Relaxed structures from a DFT study of these cases:
- trichloro(cyclopentadienyl)hafnium adsorbed on a full inhibitor layer of bis(dimethylamino)dimethylsilane (bound by SiMe2(NMe2)2 + H* → SiC4H12N* + C2H7N; 2.1 per nm²) on amorphous SiO2 with 4.1 OH per nm²
- the reaction O-H* + HfCpCl3 → O-Hf(C5H5)Cl2* + HCl (HfCpCl3 = trichloro(cyclopentadienyl)hafnium) at a full inhibitor layer of bis(dimethylamino)dimethylsilane (bound by SiMe2(NMe2)2 + H* → SiC4H12N* + C2H7N; 2.1 per nm²) on amorphous SiO2 with 4.1 OH per nm²
- the reaction O-H* + HfCpCl3 → O-HfCl3* + CpH (HfCpCl3 = trichloro(cyclopentadienyl)hafnium) at a full inhibitor layer of bis(dimethylamino)dimethylsilane (bound by SiMe2(NMe2)2 + H* → SiC4H12N* + C2H7N; 2.1 per nm²) on amorphous SiO2 with 4.1 OH per nm²
- the reaction O-[C4H12NSi]* + HfCpCl3 → O-Hf(C5H5)Cl2* + [C4H12NSi]Cl (HfCpCl3 = trichloro(cyclopentadienyl)hafnium) at a full inhibitor layer of bis(dimethylamino)dimethylsilane (bound by SiMe2(NMe2)2 + H* → SiC4H12N* + C2H7N; 2.1 per nm²) on amorphous SiO2 with 4.1 OH per nm²
- trichloro(cyclopentadienyl)hafnium adsorbed on a full inhibitor layer of bis(dimethylamino)dimethylsilane (bound by SiMe2(NMe2)2 + H* → SiC4H12N* + C2H7N; 2.1 per nm²), less one molecule per cell, on amorphous SiO2 with 4.1 OH per nm²
- the reaction O-H* + HfCpCl3 → O-Hf(C5H5)Cl2* + HCl (HfCpCl3 = trichloro(cyclopentadienyl)hafnium) at a full inhibitor layer of bis(dimethylamino)dimethylsilane (bound by SiMe2(NMe2)2 + H* → SiC4H12N* + C2H7N; 2.1 per nm²), less one molecule per cell, on amorphous SiO2 with 4.1 OH per nm²
- the reaction O-H* + HfCpCl3 → O-HfCl3* + CpH (HfCpCl3 = trichloro(cyclopentadienyl)hafnium) at a full inhibitor layer of bis(dimethylamino)dimethylsilane (bound by SiMe2(NMe2)2 + H* → SiC4H12N* + C2H7N; 2.1 per nm²), less one molecule per cell, on amorphous SiO2 with 4.1 OH per nm²
- the reaction O-[C4H12NSi]* + HfCpCl3 → O-Hf(C5H5)Cl2* + [C4H12NSi]Cl (HfCpCl3 = trichloro(cyclopentadienyl)hafnium) at a full inhibitor layer of bis(dimethylamino)dimethylsilane (bound by SiMe2(NMe2)2 + H* → SiC4H12N* + C2H7N; 2.1 per nm²), less one molecule per cell, on amorphous SiO2 with 4.1 OH per nm²

They can include metastable forms and reference structures, such as a clean host or a free molecule. Learned potentials proposed many of the starting structures, and made any amorphous part.

A slab (C13Cl3H39HfN2O60Si31), relaxed in r2SCAN+rVV10 with the first 34 atoms held:
149
Lattice="12.0481 0 0 -0.1842 12.0409 0 0 0 27.5" pbc="T T F"
H 6.495 8.504 6
H 1.397 2.37 6.221
H 5.891 4.253 6.189
H 11.44 11.547 6.235
O 0.269 11.591 6.618
O 0.771 2.226 6.933
O 8.161 3.645 7.092
H 10.633 4.226 7.212
Si 6.606 3.958 7.436
Si 6.571 8.685 7.449
Si 0.771 0.764 7.654
O 7.192 10.182 7.743
H 2.94 4.14 7.884
Si 9.444 3.98 8.027
O 5.941 2.668 8.148
O 7.549 7.546 8.092
O 5.076 8.57 8.086
O 2.237 0.405 8.21
O 6.488 5.182 8.481
O 9.145 0.083 8.704
O 11.695 0.874 8.784
O 9.067 5.368 8.81
O 3.884 10.753 8.875
O 9.703 2.679 8.951
Si 7.654 6.183 8.968
Si 7.948 10.878 9
Si 3.326 0.06 9.347
Si 10.2 1.178 9.301
Si 4.285 9.267 9.312
O 8.806 9.659 9.647
O 2.968 8.441 9.835
O 6.863 11.426 10.101
O 5.329 9.28 10.562
O 2.308 11.819 10.685
Si 3.009 4.306 9.339
O 2.977 5.897 9.522
O 4.475 1.166 9.666
Si 5.37 2.518 9.671
O 4.384 3.75 9.989
O 1.794 3.6 10.152
O 7.331 6.459 10.528
Si 2.823 7.043 10.622
O 6.562 2.637 10.792
O 10.364 1.08 10.898
Si 9.209 9.477 11.205
O 1.398 6.826 11.381
O 10.705 10.017 11.378
O 11.77 3.249 11.625
O 4.117 7.061 11.619
Si 1.341 3.337 11.688
O 9.026 7.972 11.746
Si 7.113 11.493 11.703
O 9.104 3.153 11.851
Si 4.973 8.421 11.929
O 7.996 0.858 12.012
Si 10.514 2.294 11.956
Si 7.632 2.423 11.999
Si 7.677 7.092 11.973
Si 2.027 0.329 12.125
O 8.175 10.349 12.097
O 2.039 1.958 12.209
O 0.316 11.909 12.306
O 6.414 7.979 12.515
O 1.759 4.604 12.644
Si 11.472 10.62 12.663
O 5.875 11.374 12.733
Si 1.204 6.13 12.855
O 4.01 9.303 12.878
O 7.966 5.976 13.085
O 0.444 9.428 13.065
O 2.766 11.676 13.259
O 10.765 1.732 13.435
O 7.136 2.763 13.5
H 9.407 3.92 13.59
O 11.799 6.043 13.586
O 10.346 11.138 13.721
O 1.964 7.231 13.807
Si 3.393 10.347 13.958
H 4.838 5.384 14.173
Si 1.162 8.598 14.253
H 7.931 10.242 14.283
Si 5.979 11.342 14.392
Si 10.314 0.551 14.465
O 9.41 4.281 14.487
Si 8.604 5.696 14.556
H 1.051 2.023 14.731
O 8.784 0.955 14.805
Si 7.442 1.879 14.867
O 9.698 6.837 14.932
O 2.275 9.593 14.867
O 7.177 10.377 14.867
O 4.575 10.779 14.948
O 6.244 0.8 14.967
H 2.077 3.439 14.997
H 0.316 3.609 15.007
Si 11.304 6.665 15.051
H 5.76 8.087 15.092
H 4.843 3.985 15.244
C 4.718 5.07 15.215
O -0.049 8.145 15.213
C 1.142 2.956 15.288
H 3.696 5.308 15.521
O 11.248 0.392 15.75
O 7.471 5.562 15.684
H 7.579 3.747 16.082
C 5.797 7.801 16.145
O 7.378 2.802 16.173
Si 5.947 5.965 16.286
H 10.581 3.439 16.423
O 11.794 5.85 16.352
H 11.365 1.052 16.483
H 4.89 8.176 16.626
H 6.65 8.33 16.573
H 2.41 7.834 16.756
H 3.366 1.482 16.983
Si 1.193 2.586 17.088
H 2.073 0.305 17.217
H 9.625 2.267 17.335
C 10.479 2.948 17.388
H 0.298 9.396 17.382
C 2.437 1.289 17.525
H 5.04 3.553 17.531
N 11.69 2.186 17.717
C 1.945 7.932 17.725
N 5.796 5.479 17.917
Cl 1.971 4.371 17.972
C 0.853 8.767 18.059
H 10.259 3.701 18.151
Hf 0.018 6.456 18.246
Cl 9.889 7.409 18.231
C 5.501 4.12 18.338
H 2.673 1.257 18.589
H 6.406 3.582 18.648
H 6.602 7.274 18.67
H 10.692 0.807 18.942
C 2.343 7.246 18.899
C 11.554 1.479 18.992
C 6.405 6.252 18.989
H 3.161 6.544 18.966
H 0.392 0.878 19.195
H 4.807 4.131 19.188
H 7.356 5.815 19.321
C 0.572 8.582 19.436
H 11.403 2.179 19.818
H 5.734 6.29 19.856
C 1.494 7.647 19.954
H 11.81 9.044 19.979
Cl 11.546 5.053 20.105
H 1.517 7.271 20.964

A slab (C9Cl2H27HfNO60Si30), relaxed in r2SCAN+rVV10 with the first 34 atoms held:
130
Lattice="12.0481 0 0 -0.1842 12.0409 0 0 0 27.5" pbc="T T F"
H 6.495 8.504 6
H 1.397 2.37 6.221
H 5.891 4.253 6.189
H 11.44 11.547 6.235
O 0.269 11.591 6.618
O 0.771 2.226 6.933
O 8.161 3.645 7.092
H 10.633 4.226 7.212
Si 6.606 3.958 7.436
Si 6.571 8.685 7.449
Si 0.771 0.764 7.654
O 7.192 10.182 7.743
H 2.94 4.14 7.884
Si 9.444 3.98 8.027
O 5.941 2.668 8.148
O 7.549 7.546 8.092
O 5.076 8.57 8.086
O 2.237 0.405 8.21
O 6.488 5.182 8.481
O 9.145 0.083 8.704
O 11.695 0.874 8.784
O 9.067 5.368 8.81
O 3.884 10.753 8.875
O 9.703 2.679 8.951
Si 7.654 6.183 8.968
Si 7.948 10.878 9
Si 3.326 0.06 9.347
Si 10.2 1.178 9.301
Si 4.285 9.267 9.312
O 8.806 9.659 9.647
O 2.968 8.441 9.835
O 6.863 11.426 10.101
O 5.329 9.28 10.562
O 2.308 11.819 10.685
Si 3.019 4.3 9.335
O 3.02 5.895 9.479
O 4.476 1.163 9.663
Si 5.37 2.514 9.668
O 4.389 3.745 9.991
O 1.809 3.61 10.166
O 7.309 6.462 10.52
Si 2.852 7.028 10.588
O 6.558 2.633 10.787
O 10.346 1.079 10.899
Si 9.191 9.473 11.215
O 1.414 6.802 11.304
O 10.677 10.009 11.454
O 11.744 3.25 11.562
O 4.131 7.045 11.598
Si 1.313 3.319 11.684
O 9.006 7.964 11.739
Si 7.098 11.488 11.708
Si 10.493 2.31 11.939
O 9.078 3.158 11.861
Si 4.967 8.414 11.926
O 7.983 0.853 12.009
Si 7.614 2.416 12
Si 7.658 7.087 11.962
Si 2.008 0.301 12.133
O 8.16 10.346 12.107
O 1.988 1.933 12.218
O 0.309 11.847 12.309
O 6.406 7.976 12.519
O 1.678 4.585 12.662
Si 11.449 10.6 12.743
O 5.861 11.366 12.74
Si 1.157 6.129 12.764
O 3.991 9.276 12.876
O 7.942 5.949 13.052
O 0.337 9.369 13.213
O 11.677 6.169 13.33
O 2.73 11.621 13.264
O 10.773 1.774 13.423
O 7.097 2.743 13.495
H 9.307 3.886 13.708
H 4.907 5.323 13.797
O 1.922 7.167 13.773
O 10.386 11.184 13.833
Si 3.362 10.299 13.97
Si 1.143 8.508 14.322
H 7.93 10.284 14.38
Si 5.942 11.325 14.401
Si 10.315 0.63 14.482
O 9.257 4.284 14.587
Si 8.502 5.732 14.561
H 5.013 3.833 14.732
O 8.758 0.956 14.756
C 4.749 4.889 14.79
Si 7.408 1.858 14.859
Si 11.241 6.577 14.869
O 9.651 6.845 14.903
O 2.273 9.507 14.889
O 7.119 10.338 14.894
O 6.212 0.785 14.976
H 3.68 4.956 15.007
O 4.542 10.755 14.95
H 5.594 8.07 15.061
O 0.004 7.932 15.325
O 7.359 5.773 15.667
O 11.197 0.641 15.822
O 11.688 5.411 15.882
Si 5.728 5.834 16.049
C 5.28 7.632 16.01
H 4.2 7.769 16.104
O 7.362 2.773 16.175
H 7.988 3.504 16.196
Cl 1.788 2.884 16.367
H 11.054 1.342 16.47
H 5.761 8.225 16.79
H 4.657 3.344 17.046
Hf 0.293 4.383 17.36
N 5.47 5.198 17.622
H 1.136 7.381 17.621
Cl 10.456 3.052 17.925
C 5.111 3.821 17.912
H 3.121 5.599 18.001
H 5.978 3.223 18.209
C 1.111 6.532 18.287
C 2.148 5.588 18.479
H 6.359 6.872 18.54
H 4.385 3.791 18.735
C 6.077 5.845 18.771
H 6.98 5.312 19.105
C 0.006 6.141 19.08
H 11.099 6.643 19.129
C 1.685 4.619 19.409
H 5.377 5.869 19.616
H 2.234 3.752 19.745
C 0.366 4.962 19.782
H 11.779 4.407 20.454
